Relaxed structures from a DFT study of Sb on Sc's site in ScAl7N8 (Cm)

They can include metastable forms and reference structures, such as a clean host or a free molecule. Learned potentials proposed many of the starting structures, and made any amorphous part.

A periodic cell (Al56N64SbSc7, charge -2), relaxed in r2SCAN:
128
Lattice="-10.0372 -6.3218 -0.0035 10.0372 -6.3218 0.0035 0.0141 -6.3218 10.9645" pbc="T T T"
N 2.05 -9.442 0.015
Al -5.198 -6.319 0.02
N -3.066 -6.344 0.017
Al 4.992 -6.317 0.045
N 6.899 -6.342 0.026
N 1.967 -3.141 0.016
Al -0.018 -3.117 0.068
Al 2.684 -11.024 0.927
Al -7.449 -7.864 0.915
Al -2.486 -7.938 0.929
Al 2.538 -7.865 0.95
Al -2.504 -4.742 0.932
Al 2.511 -4.735 0.94
Al -2.537 -11.101 0.952
N -0.581 -8.069 0.972
N -5.522 -7.901 1.036
Al 7.522 -7.93 0.965
N 4.409 -7.786 1.022
N 4.391 -4.833 1.005
N -5.467 -4.727 1.047
N -0.596 -4.69 0.992
N -0.706 -11.006 1.062
N -0.759 -1.825 1.111
Al 0.022 -11.088 2.749
N 1.946 -11.054 2.717
Al 0.016 -7.95 2.732
N -8.097 -7.903 2.73
Al 0.009 -1.61 2.724
N -3.126 -11.088 2.779
Al -4.95 -7.898 2.761
N -3.047 -7.894 2.776
N 1.927 -7.919 2.76
Al 5.022 -7.882 2.773
N 6.906 -7.89 2.804
N -3.039 -4.759 2.788
Al 5.013 -4.758 2.761
Al -4.932 -4.738 2.782
Al 0.009 -4.726 2.753
N 1.924 -4.721 2.757
N -0.62 -9.514 3.549
N -5.625 -6.318 3.54
Al 2.522 -12.645 3.613
Al -7.469 -9.465 3.637
Al -2.503 -9.5 3.635
Al 7.556 -9.476 3.649
Al 2.48 -6.319 3.643
N 4.356 -6.317 3.562
N -0.601 -3.181 3.608
Al -2.448 -12.654 3.656
N -0.529 -12.659 3.68
N -5.549 -9.477 3.671
Al 2.572 -9.489 3.651
N 4.485 -9.486 3.689
Al -2.413 -6.329 3.671
N -0.504 -6.344 3.68
Sc 0.008 -15.826 5.526
N -2.941 -12.649 5.488
Al 0.041 -12.648 5.503
N 1.994 -12.637 5.48
Sc 5.023 -12.636 5.481
N -7.961 -9.471 5.462
Al -4.971 -9.472 5.492
N -3.015 -9.48 5.494
Sc -0.011 -9.481 5.481
N 2.057 -9.483 5.477
Al 5.063 -9.491 5.514
N 7.018 -9.495 5.514
N -2.941 -6.324 5.494
Al 0.038 -6.322 5.542
N 1.99 -6.32 5.499
Sc 5.024 -6.33 5.48
Al -2.447 -14.217 6.428
Al 2.551 -14.232 6.414
Al -2.448 -11.081 6.422
Al -7.457 -11.034 6.391
N -5.573 -10.956 6.426
Al 2.544 -11.046 6.423
Al -2.46 -7.889 6.441
Al 2.552 -7.916 6.425
N -0.57 -14.123 6.466
N -0.566 -11.159 6.465
Al 7.595 -11.088 6.462
N 4.426 -10.973 6.471
N -5.604 -7.987 6.452
N 4.434 -8.012 6.45
N -0.578 -7.821 6.487
N -0.563 -4.85 6.528
N -3.055 -14.262 8.225
Al 0.017 -14.199 8.231
N 1.936 -14.205 8.227
N -8.039 -11.066 8.177
Al 0.017 -11.079 8.24
N 1.931 -11.065 8.234
Al -4.936 -11.024 8.18
N -3.041 -11.035 8.218
Al 5.028 -11.039 8.234
Al -5.007 -7.922 8.215
N -3.116 -7.93 8.228
N 1.941 -7.856 8.239
Al 5.089 -7.937 8.194
Al -9.961 -11.102 8.338
N 6.925 -11.057 8.252
Al 0.021 -7.894 8.264
N -5.409 -12.639 8.997
N -0.643 -12.64 9.019
N -5.64 -9.491 8.988
N 4.374 -9.467 9.009
N -0.751 -6.369 8.982
Al -2.432 -15.818 9.141
N -0.536 -15.776 9.123
Al 2.524 -15.81 9.111
Al -7.313 -12.606 9.063
Al -2.548 -12.648 9.139
Al 2.556 -12.637 9.139
N 4.47 -12.644 9.143
Al -2.437 -9.478 9.143
Al 2.492 -9.458 9.132
Al 7.453 -12.666 9.157
N -0.522 -9.49 9.153
Sb -9.684 -12.418 10.795
Sc 5.02 -15.753 10.943
N -7.2 -12.608 10.913
N -2.979 -9.5 10.937
Al 0.081 -15.941 10.953
N -2.955 -15.84 10.958
Sc -0.036 -12.685 10.962
N 2.052 -12.629 10.961
Sc 5.024 -9.508 10.951

A periodic cell (Al56N64SbSc7, charge -3, atomic moments summing to 0.5 μB), relaxed in r2SCAN:
128
Lattice="-10.0372 -6.3218 -0.0035 10.0372 -6.3218 0.0035 0.0141 -6.3218 10.9645" pbc="T T T"
Al 0.058 -9.641 0.004
N 2.046 -9.435 0.01
Al -5.185 -6.326 0.017
N -3.075 -6.339 0.015
N 2.035 -6.31 0
Al 4.977 -6.32 0.045
N 6.87 -6.34 0.023
N 1.973 -3.154 0.014
Al -0.014 -3.09 0.051
Al -2.559 -11.094 0.94
Al 2.623 -11.069 0.919
Al -7.452 -7.861 0.916
Al -2.495 -7.946 0.922
Al -2.509 -4.728 0.926
Al 2.506 -4.738 0.943
N -0.588 -8.06 0.967
Al 2.531 -7.872 0.951
Al 7.5 -7.921 0.951
N 4.4 -7.788 1.025
N 4.382 -4.841 1.011
N -0.601 -4.677 0.979
N -0.764 -10.966 1.053
N -5.508 -7.913 1.051
N -5.489 -4.734 1.053
N -0.785 -1.823 1.101
Al 0.03 -11.101 2.702
Al 0.011 -7.954 2.728
N -8.086 -7.913 2.745
Al 0.005 -4.72 2.741
Al 0.018 -1.586 2.697
N -3.141 -11.092 2.783
N 1.96 -11.043 2.755
Al -4.948 -7.9 2.771
N -3.044 -7.898 2.777
N 1.923 -7.921 2.762
Al 5.017 -7.883 2.772
N 6.899 -7.886 2.801
N -3.044 -4.758 2.784
Al 5.006 -4.759 2.763
Al -4.944 -4.743 2.779
N 1.919 -4.722 2.76
N -0.612 -9.518 3.547
Al 2.52 -12.643 3.621
Al -7.466 -9.468 3.644
Al -2.492 -9.508 3.628
Al 7.558 -9.472 3.639
N -5.625 -6.323 3.554
Al 2.477 -6.321 3.64
N 4.353 -6.32 3.564
N -0.601 -3.169 3.59
Al -2.447 -12.651 3.65
N -0.532 -12.656 3.675
N -5.548 -9.479 3.676
Al 2.577 -9.49 3.658
N 4.491 -9.485 3.689
Al -2.412 -6.329 3.667
N -0.503 -6.339 3.671
N -2.939 -12.65 5.487
Al 0.036 -12.65 5.498
N 1.989 -12.641 5.488
Sc 5.029 -12.64 5.488
N -7.963 -9.472 5.465
Al -4.967 -9.471 5.492
N -3.012 -9.478 5.492
Sc -0.005 -9.484 5.48
N 2.061 -9.487 5.479
Al 5.068 -9.496 5.508
N 7.023 -9.501 5.508
N -2.933 -6.325 5.494
Al 0.038 -6.324 5.539
N 1.993 -6.322 5.494
Sc 5.025 -6.329 5.481
Sc 0.006 -3.181 5.513
Al -2.447 -14.221 6.424
Al 2.544 -14.234 6.42
Al -2.448 -11.079 6.42
Al -7.46 -11.035 6.391
N -5.575 -10.953 6.42
Al 2.538 -11.049 6.426
N 4.442 -8.018 6.439
Al 2.557 -7.923 6.416
N -0.571 -14.127 6.468
N -0.569 -11.163 6.466
Al 7.602 -11.091 6.468
N 4.42 -10.975 6.467
N -5.611 -7.991 6.454
Al -2.447 -7.887 6.451
N -0.568 -7.823 6.487
N -0.557 -4.845 6.517
N -3.052 -14.269 8.219
Al 0.012 -14.212 8.238
N 1.928 -14.207 8.229
N -8.043 -11.064 8.17
Al 0.009 -11.077 8.242
N 1.923 -11.071 8.236
Al -4.943 -11.027 8.176
N -3.044 -11.033 8.214
Al 5.016 -11.041 8.232
N 6.904 -11.049 8.244
Al -5.017 -7.927 8.219
N -3.133 -7.933 8.227
N 1.949 -7.877 8.21
Al 5.087 -7.943 8.188
Al 0.024 -7.855 8.296
Al -9.966 -11.138 8.351
N -5.405 -12.643 8.967
N -0.65 -12.645 9.017
N -5.65 -9.496 8.985
N 4.366 -9.47 9.001
N -0.798 -6.348 8.959
Al -2.437 -15.827 9.143
N -0.533 -15.799 9.131
Al 2.513 -15.816 9.11
Al -2.557 -12.651 9.13
Al -7.344 -12.625 9.063
Al 2.545 -12.641 9.141
N 4.454 -12.647 9.142
Al -2.447 -9.474 9.141
N -0.531 -9.485 9.146
Al 2.486 -9.459 9.124
Al 7.445 -12.658 9.156
N -2.991 -15.829 10.943
Sc 4.985 -15.768 10.949
N -7.113 -12.641 10.889
Sb -9.53 -12.475 10.881
N -3.007 -9.497 10.93
Sc -0.039 -12.679 10.963
Sc 4.997 -9.511 10.95

A periodic cell (Al56N64SbSc7, charge -1, atomic moments summing to 0.5 μB), relaxed in r2SCAN:
128
Lattice="-10.0372 -6.3218 -0.0035 10.0372 -6.3218 0.0035 0.0141 -6.3218 10.9645" pbc="T T T"
Al 0.012 -9.546 0.041
N 1.98 -9.501 0.023
Al -5.21 -6.322 0.031
N -3.035 -6.315 0.025
Sc -0.06 -6.311 0.013
N 2.031 -6.326 0.004
Al 4.987 -6.324 0.043
N 6.904 -6.317 0.02
N 2.007 -3.16 0.025
Al 0.042 -3.071 0.017
Al -2.513 -11.076 0.948
Al 2.653 -11.064 0.945
Al -7.354 -7.925 0.945
Al -2.499 -7.914 0.939
Al 2.52 -7.898 0.947
Al 2.528 -4.758 0.95
Al -2.49 -4.717 0.937
N -0.675 -11.012 1.017
N -0.591 -8.023 0.986
N -5.463 -7.918 1.046
Al 7.512 -7.875 0.955
N 4.399 -7.806 1.007
N 4.404 -4.844 1.011
N -5.483 -4.729 1.043
N -0.583 -4.591 0.981
N -0.669 -1.596 1.027
Al 0.028 -11.064 2.734
N 1.947 -11.06 2.734
N -8.088 -7.908 2.727
Al 0.021 -7.931 2.744
Al 0.024 -4.704 2.739
Al 0.033 -14.211 2.752
N -3.107 -11.082 2.775
Al -4.931 -7.902 2.785
N -3.036 -7.889 2.787
N 1.93 -7.923 2.763
Al 5.023 -7.885 2.762
N 6.927 -7.88 2.777
N -3.038 -4.75 2.783
Al 5.028 -4.759 2.764
Al -4.936 -4.743 2.778
N 1.931 -4.722 2.764
N -5.624 -6.323 3.543
N -0.616 -3.134 3.541
Al 2.528 -12.643 3.627
Al -2.493 -9.494 3.644
N -0.612 -9.499 3.551
Al 7.539 -9.467 3.645
Al 2.493 -6.323 3.644
N 4.373 -6.322 3.56
Al -2.443 -12.641 3.663
N -0.522 -12.639 3.681
Al -7.458 -9.477 3.655
N -5.542 -9.483 3.684
Al 2.577 -9.493 3.654
N 4.495 -9.484 3.682
Al -2.413 -6.319 3.672
N -0.501 -6.316 3.665
Sc -5.016 -12.64 5.483
N -2.94 -12.641 5.49
Al 0.045 -12.641 5.514
N 1.996 -12.645 5.49
Sc 5.017 -12.645 5.487
N -7.977 -9.481 5.478
Al -4.973 -9.479 5.511
N -3.014 -9.479 5.504
Sc -0.004 -9.472 5.491
N 2.064 -9.487 5.477
Al 5.064 -9.486 5.508
N 7.022 -9.482 5.502
Sc 10.03 -9.484 5.485
N -2.944 -6.321 5.492
Al 0.043 -6.321 5.522
N 1.992 -6.321 5.5
Al -2.447 -14.207 6.43
Al 2.547 -14.24 6.429
Al -2.446 -11.075 6.432
Al 7.574 -11.077 6.442
Al -7.478 -11.048 6.423
Al 2.547 -11.048 6.426
Al -2.456 -7.883 6.446
Al 2.568 -7.922 6.416
N -0.565 -14.129 6.473
N -0.565 -11.155 6.472
N -5.596 -10.957 6.455
N 4.429 -10.97 6.464
N -5.609 -7.995 6.465
N 4.451 -8.006 6.45
N -0.572 -7.8 6.496
N -0.579 -4.833 6.478
N -3.043 -14.255 8.231
Al 0.025 -14.207 8.244
N 1.936 -14.218 8.242
Al -10.008 -11.079 8.241
N -8.094 -11.102 8.237
Al 0.026 -11.08 8.241
N 1.938 -11.072 8.24
Al -4.945 -11.031 8.201
N -3.047 -11.029 8.233
Al 5.022 -11.037 8.226
N 6.919 -11.037 8.236
Al -5.015 -7.928 8.227
N -3.115 -7.919 8.238
N 1.965 -7.877 8.218
Al 5.096 -7.934 8.2
Al 0.05 -7.869 8.277
N -5.421 -12.644 9.022
N -0.632 -12.644 9.03
N -5.656 -9.497 9.013
N 4.39 -9.468 9.013
N -0.766 -6.297 8.977
Al -2.429 -15.814 9.141
N -0.516 -15.812 9.147
Al 2.502 -15.824 9.131
Al -7.329 -12.657 9.098
Al -2.538 -12.641 9.144
Al 2.555 -12.645 9.146
N 4.472 -12.642 9.145
Al 7.426 -12.635 9.139
Al -2.428 -9.469 9.14
N -0.522 -9.481 9.138
Al 2.513 -9.467 9.125
Sb 0.263 -6.4 10.805
Sc 5.047 -15.766 10.95
Sc 5.048 -9.529 10.947
N -2.935 -15.821 10.956
N -7.217 -12.656 10.955
N -2.931 -9.452 10.961

A periodic cell (Al56N64SbSc7, charge +1, atomic moments summing to 0.7 μB), relaxed in r2SCAN:
128
Lattice="-10.0372 -6.3218 -0.0035 10.0372 -6.3218 0.0035 0.0141 -6.3218 10.9645" pbc="T T T"
N -2.953 -9.482 0
Al 0.029 -9.474 0.024
N 1.976 -9.503 0.029
N -7.842 -6.353 0.034
Al -4.958 -6.324 0.034
N -3.01 -6.312 0.021
Sc -0.017 -6.311 0.004
N 2.059 -6.324 0.004
Al 5.011 -6.32 0.028
N 6.964 -6.307 0.01
N 1.988 -3.15 0.018
N -2.929 -3.133 -0.001
Al 7.544 -7.879 0.93
Al -2.458 -4.708 0.946
N -0.548 -1.549 0.917
Al 2.61 -11.052 0.976
Al -2.543 -11.048 0.958
N -0.644 -10.967 1.042
N -0.581 -8.003 0.989
Al -7.425 -7.934 0.979
Al -2.467 -7.916 0.951
Al 2.542 -7.892 0.953
N -5.561 -7.818 0.995
N 4.426 -7.813 0.987
N -5.565 -4.827 0.989
Al 2.545 -4.758 0.951
N 4.427 -4.83 0.993
N -0.573 -4.6 0.979
Al -9.987 -7.886 2.745
Al 5.047 -7.879 2.745
N 6.967 -7.874 2.741
Al 0.036 -4.707 2.74
N -3.096 -11.075 2.767
N 1.942 -11.051 2.757
Al 0.04 -11.04 2.796
N -8.09 -7.914 2.754
Al -4.968 -7.885 2.76
N -3.067 -7.884 2.763
Al 0.031 -7.915 2.751
N 1.937 -7.917 2.761
Al -4.966 -4.755 2.754
Al 5.033 -4.756 2.758
N -3.064 -4.749 2.755
N 1.941 -4.724 2.761
N -0.628 -9.48 3.545
N -5.635 -6.318 3.541
N 4.389 -6.323 3.549
N -0.622 -3.123 3.503
Al 2.525 -12.643 3.65
Al -2.514 -9.48 3.646
Al 7.53 -9.47 3.63
Al 2.506 -6.322 3.646
Al -2.442 -12.637 3.661
N -0.519 -12.637 3.666
Al -7.454 -9.486 3.666
N -5.541 -9.479 3.668
Al 2.59 -9.475 3.663
N 4.507 -9.478 3.662
Al -2.43 -6.315 3.658
N -0.513 -6.306 3.655
N -2.944 -12.645 5.481
Al 0.043 -12.648 5.52
N 1.993 -12.646 5.499
Sc 5.016 -12.647 5.485
N -7.982 -9.49 5.482
Al -4.982 -9.485 5.514
N -3.029 -9.485 5.499
Sc -0.001 -9.485 5.48
N 2.07 -9.48 5.482
Al 5.064 -9.481 5.51
N 7.021 -9.479 5.489
N -2.949 -6.32 5.478
Al 0.038 -6.319 5.505
N 1.988 -6.324 5.502
Sc 5.019 -6.321 5.483
Sc -0.015 -3.162 5.462
Al -2.456 -14.21 6.426
Al 2.548 -14.246 6.429
Al -7.483 -11.053 6.426
Al -2.46 -11.079 6.428
Al 7.57 -11.077 6.425
Al 2.557 -11.047 6.425
Al -2.472 -7.888 6.422
Al 2.562 -7.916 6.425
N -0.571 -14.139 6.472
N -0.575 -11.16 6.471
N -5.6 -10.971 6.475
N 4.439 -10.967 6.464
N -5.608 -8 6.466
N 4.444 -7.996 6.473
N -0.585 -7.808 6.46
N -0.58 -4.835 6.473
Al -4.964 -14.247 8.222
N -3.061 -14.241 8.238
Al 0.039 -14.213 8.233
N 1.945 -14.222 8.245
N -8.097 -11.1 8.249
Al 0.043 -11.093 8.227
N 1.949 -11.078 8.239
Al -4.969 -11.045 8.228
N -3.063 -11.049 8.241
Al 5.04 -11.041 8.222
N 6.948 -11.044 8.235
Al -5.004 -7.933 8.222
N -3.099 -7.93 8.23
Al 0.038 -7.921 8.196
N 1.94 -7.881 8.248
Al 0.034 -4.754 8.221
N -0.61 -12.65 9.032
N -5.645 -9.494 9.031
N 4.397 -9.478 9.024
N -0.71 -6.365 8.966
Al -2.438 -15.808 9.138
N -0.52 -15.819 9.15
Al 2.513 -15.817 9.13
Al -7.396 -12.652 9.115
Al 7.437 -12.651 9.111
N -5.504 -12.649 9.146
Al -2.495 -12.645 9.123
Al 2.578 -12.649 9.141
N 4.498 -12.645 9.141
Al -2.43 -9.481 9.132
N -0.509 -9.483 9.135
Al 2.522 -9.485 9.121
Sb 0.101 -18.847 10.879
Sc -4.992 -9.472 10.954
Al 0.062 -9.468 10.963
Sc 5.029 -9.49 10.954

A periodic cell (Al28N32SbSc3, charge +2), relaxed in HSE06:
64
Lattice="-5.0116 6.3218 5.4805 5.0116 6.3218 -5.4805 -5.0257 6.3218 -5.484" pbc="T T T"
Al 0.035 11.056 -8.176
N -0.632 9.499 -7.434
Al -2.516 9.488 -7.334
Al -2.456 12.643 -7.304
N -0.532 12.644 -7.305
Al -2.517 15.799 -7.333
N -3.005 6.323 -5.478
Al 0.042 6.321 -5.457
N 1.987 6.322 -5.464
Al -4.969 9.521 -5.486
N -3.033 9.476 -5.469
Sc -0.02 9.493 -5.491
N 2.053 9.476 -5.48
N -2.973 12.643 -5.485
Al -4.969 15.768 -5.487
N -3.032 15.81 -5.469
N -0.582 7.807 -4.511
N -5.586 7.932 -4.539
Al -2.442 7.933 -4.509
Al 2.489 7.916 -4.538
N -5.605 10.952 -4.496
Al -2.475 11.088 -4.537
N -0.588 11.159 -4.479
Al -2.476 14.198 -4.537
N -5.605 14.337 -4.497
N -5.59 17.352 -4.535
Al 0.045 11.038 -2.75
N -3.083 4.729 -2.729
Al 0.026 4.771 -2.735
N 1.939 4.754 -2.731
Al -4.976 7.909 -2.696
N -3.082 7.914 -2.73
Al 0.028 7.872 -2.734
N 1.941 7.888 -2.732
Al -4.988 11.033 -2.738
N -3.076 11.053 -2.722
N -3.075 14.233 -2.722
Al -4.988 14.253 -2.738
N -5.645 9.465 -1.954
N -0.619 6.321 -1.924
Al -7.431 12.644 -1.882
N -0.606 12.645 -1.865
Al -2.44 3.157 -1.823
N -0.521 3.16 -1.823
Al -2.501 6.322 -1.838
Al -2.441 9.486 -1.823
N -0.522 9.482 -1.824
N -5.538 12.643 -1.816
Al -2.574 12.643 -1.838
Al -4.975 6.321 0.036
N -3.021 6.322 0.018
Sc -0.016 6.323 0.011
Sc -5.032 9.473 -0.011
N -2.96 9.489 0.001
Sb -10.005 12.637 -0.009
Al -2.465 4.722 0.941
Al -2.465 7.922 0.941
Al -2.524 11.048 0.943
N -5.6 7.805 0.999
Al -7.458 11.033 0.971
N -5.597 11.158 0.969
Al -4.967 7.927 2.727
N -3.075 4.759 2.764
N -3.075 7.884 2.764

A periodic cell (Al28N32SbSc3, charge +1, net moment 1 μB), relaxed in HSE06:
64
Lattice="-5.0116 6.3218 5.4805 5.0116 6.3218 -5.4805 -5.0257 6.3218 -5.484" pbc="T T T"
Al 0.032 11.078 -8.215
N -0.639 9.515 -7.456
Al -2.523 9.483 -7.332
Al -2.45 12.645 -7.293
N -0.529 12.649 -7.295
Al -2.522 15.806 -7.315
Sb -4.933 6.441 -5.572
N 1.962 6.336 -5.469
Al -4.987 9.487 -5.46
N -3.034 9.464 -5.464
Sc -0.018 9.488 -5.514
N 2.046 9.486 -5.478
N -2.973 12.639 -5.475
Al -4.977 15.819 -5.48
N -3.035 15.81 -5.455
N -2.826 6.285 -5.444
Al 0.02 6.318 -5.448
N -5.565 17.429 -4.571
N -0.554 7.823 -4.493
Al -2.42 7.911 -4.508
Al 2.474 7.922 -4.519
N -5.611 10.962 -4.501
Al -2.477 11.075 -4.538
N -0.589 11.14 -4.512
Al -2.471 14.202 -4.535
N -5.602 14.355 -4.509
N -5.659 7.986 -4.447
Al 0.025 11.039 -2.768
Al -4.991 14.267 -2.751
N -3.08 4.729 -2.721
Al 0.044 4.76 -2.717
N 1.954 4.761 -2.728
Al -4.99 7.925 -2.684
N -3.084 7.913 -2.725
Al 0.029 7.876 -2.719
N 1.929 7.889 -2.702
Al -5.001 11.032 -2.74
N -3.102 11.032 -2.733
N -3.09 14.247 -2.727
N -0.711 12.598 -1.989
N -0.621 6.316 -1.918
N -5.65 9.484 -1.919
Al -7.414 12.641 -1.852
Al -2.603 12.635 -1.854
Al -2.442 3.158 -1.819
N -0.525 3.153 -1.814
Al -2.504 6.321 -1.835
Al -2.441 9.486 -1.824
N -0.526 9.482 -1.824
N -5.516 12.653 -1.833
Al -4.979 6.32 0.035
N -3.023 6.328 0.022
Sc -0.014 6.33 0.015
Sc -5.002 9.473 0.004
N -2.933 9.502 0.007
Al -2.47 4.726 0.948
Al -2.46 7.928 0.946
Al -2.488 11.082 0.934
N -5.596 7.81 0.992
Al -7.424 11.026 0.984
N -5.556 11.136 0.996
Al -4.985 7.889 2.746
N -3.082 4.763 2.77
N -3.075 7.876 2.764

A periodic cell (Al28N32SbSc3), relaxed in HSE06:
64
Lattice="-5.0116 6.3218 5.4805 5.0116 6.3218 -5.4805 -5.0257 6.3218 -5.484" pbc="T T T"
Al 0.01 11.059 -8.228
N -0.632 9.491 -7.445
Al -2.514 9.467 -7.322
Al -2.438 12.643 -7.286
N -0.518 12.643 -7.295
Al -0.201 6.321 -5.453
N 1.855 6.322 -5.466
Al -4.997 9.451 -5.46
N -3.033 9.453 -5.459
Sc 0.01 9.528 -5.505
N 2.058 9.495 -5.492
Sc -5.041 12.643 -5.465
N -2.971 12.643 -5.47
Al -4.997 15.836 -5.46
N -3.034 15.834 -5.459
N -5.709 7.931 -4.518
Al -2.34 7.902 -4.527
Al 2.417 7.886 -4.546
N -5.601 10.937 -4.523
Al -2.469 11.072 -4.537
N -0.585 11.17 -4.482
Al -2.469 14.215 -4.536
N -5.601 14.35 -4.523
N -5.708 17.356 -4.518
N -0.456 7.929 -4.433
N -3.081 4.737 -2.755
N -3.081 7.906 -2.755
Al -4.964 11.017 -2.774
Al -4.964 14.269 -2.774
Al 0.065 4.742 -2.684
N 1.956 4.754 -2.685
Al -5.001 7.906 -2.747
Al 0.065 7.9 -2.684
N 1.956 7.889 -2.685
N -3.071 11.02 -2.738
Al 0.014 11.084 -2.725
N -3.071 14.266 -2.738
N -5.644 9.473 -1.965
N -5.436 12.643 -1.968
Al -2.506 6.321 -1.854
N -0.618 6.321 -1.919
Al -7.342 12.643 -1.862
N -0.743 12.643 -1.895
N -0.519 3.141 -1.801
Al -2.434 3.168 -1.831
Al -7.526 9.497 -1.841
Al -2.435 9.475 -1.831
N -0.519 9.502 -1.801
Al -2.651 12.643 -1.818
Al -4.969 6.322 0.036
N -3.015 6.321 0.014
Sc -5.002 9.437 -0.024
N -2.954 9.469 -0.011
Sb -9.937 12.643 -0.029
N -7.227 12.643 -0.014
Al -2.459 4.719 0.945
Al -2.459 7.923 0.945
Al -2.595 11.078 0.934
N -5.596 7.795 0.999
N -5.467 11.036 1.048
Al -7.352 11.062 0.953
N -3.081 4.774 2.764
Al -4.998 7.881 2.756
N -3.08 7.869 2.763

A periodic cell (Al28N32SbSc3, charge -1, net moment 1 μB), relaxed in HSE06:
64
Lattice="-5.0116 6.3218 5.4805 5.0116 6.3218 -5.4805 -5.0257 6.3218 -5.484" pbc="T T T"
Al -0.001 11.074 -8.215
N -0.633 9.496 -7.428
Al -2.514 9.473 -7.312
Al -2.44 12.648 -7.276
N -0.521 12.652 -7.27
Al -0.198 6.327 -5.45
N 1.833 6.33 -5.464
N -3.021 9.465 -5.453
Sc -0.001 9.528 -5.484
N 2.044 9.5 -5.503
N -2.967 12.642 -5.458
Sc -5.037 12.661 -5.462
N -2.994 15.808 -5.457
Al -4.975 15.914 -5.468
Al -5.002 9.405 -5.446
Al -2.374 7.89 -4.541
Al 2.44 7.889 -4.541
N -5.74 7.951 -4.485
N -5.587 10.943 -4.541
Al -2.458 11.075 -4.524
N -0.573 11.174 -4.46
Al -2.456 14.209 -4.53
N -5.591 14.383 -4.538
N -5.738 17.371 -4.458
N -0.476 7.926 -4.425
N -3.085 4.744 -2.762
Al -5.015 7.903 -2.768
N -3.087 7.908 -2.753
Al -4.966 11.019 -2.786
Al -4.97 14.287 -2.785
Al 0.056 4.744 -2.671
N 1.942 4.76 -2.667
Al 0.051 7.906 -2.68
N 1.94 7.886 -2.673
N -3.076 11.027 -2.733
Al 0.032 11.101 -2.676
N -3.082 14.277 -2.742
N -5.634 9.483 -1.959
N -5.433 12.652 -1.987
Al -2.51 6.329 -1.857
N -0.625 6.324 -1.913
Al -7.336 12.632 -1.878
N -0.771 12.677 -1.937
N -0.528 3.148 -1.798
Al -2.441 3.172 -1.833
Al -7.515 9.495 -1.846
Al -2.441 9.478 -1.829
N -0.537 9.496 -1.805
Al -2.652 12.657 -1.813
Sb -9.823 12.549 -0.114
N -3.006 6.33 0.013
Sc -5.007 9.442 -0.021
N -2.961 9.485 -0.007
N -7.2 12.635 -0.029
Al -4.962 6.322 0.053
Al -2.444 4.714 0.927
Al -2.447 7.942 0.94
Al -7.353 11.054 0.937
Al -2.593 11.097 0.948
N -5.583 7.8 1.004
N -5.467 11.039 1.059
N -3.052 4.763 2.732
Al -4.998 7.89 2.769
N -3.072 7.874 2.76

A periodic cell (Al28N32SbSc3, charge -2), relaxed in HSE06:
64
Lattice="-5.0116 6.3218 5.4805 5.0116 6.3218 -5.4805 -5.0257 6.3218 -5.484" pbc="T T T"
Al -0.033 11.056 -8.263
N -0.616 9.465 -7.403
Al -2.495 9.493 -7.335
N -0.539 12.64 -7.255
Al -2.456 12.651 -7.272
Sb -4.715 6.589 -5.614
Al -0.21 6.329 -5.457
N 1.81 6.316 -5.456
Al -4.962 9.334 -5.49
N -2.96 9.538 -5.457
Sc -0.019 9.544 -5.478
N 2.023 9.49 -5.484
N -2.968 12.671 -5.449
N -3.04 15.838 -5.449
Al -5.039 15.89 -5.422
Al -2.354 7.947 -4.564
N -5.587 14.304 -4.551
Al 2.393 7.873 -4.521
N -5.597 10.894 -4.545
Al -2.451 11.112 -4.521
N -0.573 11.195 -4.453
Al -2.466 14.234 -4.51
N -0.47 7.933 -4.413
N -5.794 7.96 -4.414
N -5.836 17.168 -4.396
N -3.112 4.75 -2.751
N -3.107 7.912 -2.778
Al -4.98 10.999 -2.793
Al -4.975 14.269 -2.789
Al 0.011 4.759 -2.686
N 1.895 4.778 -2.653
Al -5.04 7.895 -2.727
Al 0.03 7.914 -2.66
N -3.093 11.025 -2.741
Al 0.001 11.095 -2.686
N -3.086 14.266 -2.723
N 1.911 7.898 -2.65
N -5.437 12.633 -2
Al -2.539 6.327 -1.862
N -0.659 6.34 -1.914
N -5.664 9.481 -1.936
N -0.77 12.615 -1.925
Al -7.331 12.686 -1.91
Al -2.466 3.184 -1.827
N -0.574 3.186 -1.813
Al -7.544 9.506 -1.823
Al -2.465 9.482 -1.838
N -0.55 9.506 -1.793
Al -2.643 12.635 -1.794
N -7.199 12.688 -0.064
N -3.021 6.319 0.011
Sc -0.01 6.287 0.01
Sc -5.054 9.457 0.013
N -3.021 9.456 -0.05
Al -4.973 6.345 0.07
Al -2.452 4.704 0.936
Al -2.444 7.947 0.906
Al -7.453 11.123 0.925
Al -2.583 11.06 0.95
N -5.593 7.81 1.048
N -5.535 11.071 1.054
N -3.038 7.911 2.701
N -3.081 4.785 2.763
Al -4.971 7.881 2.859
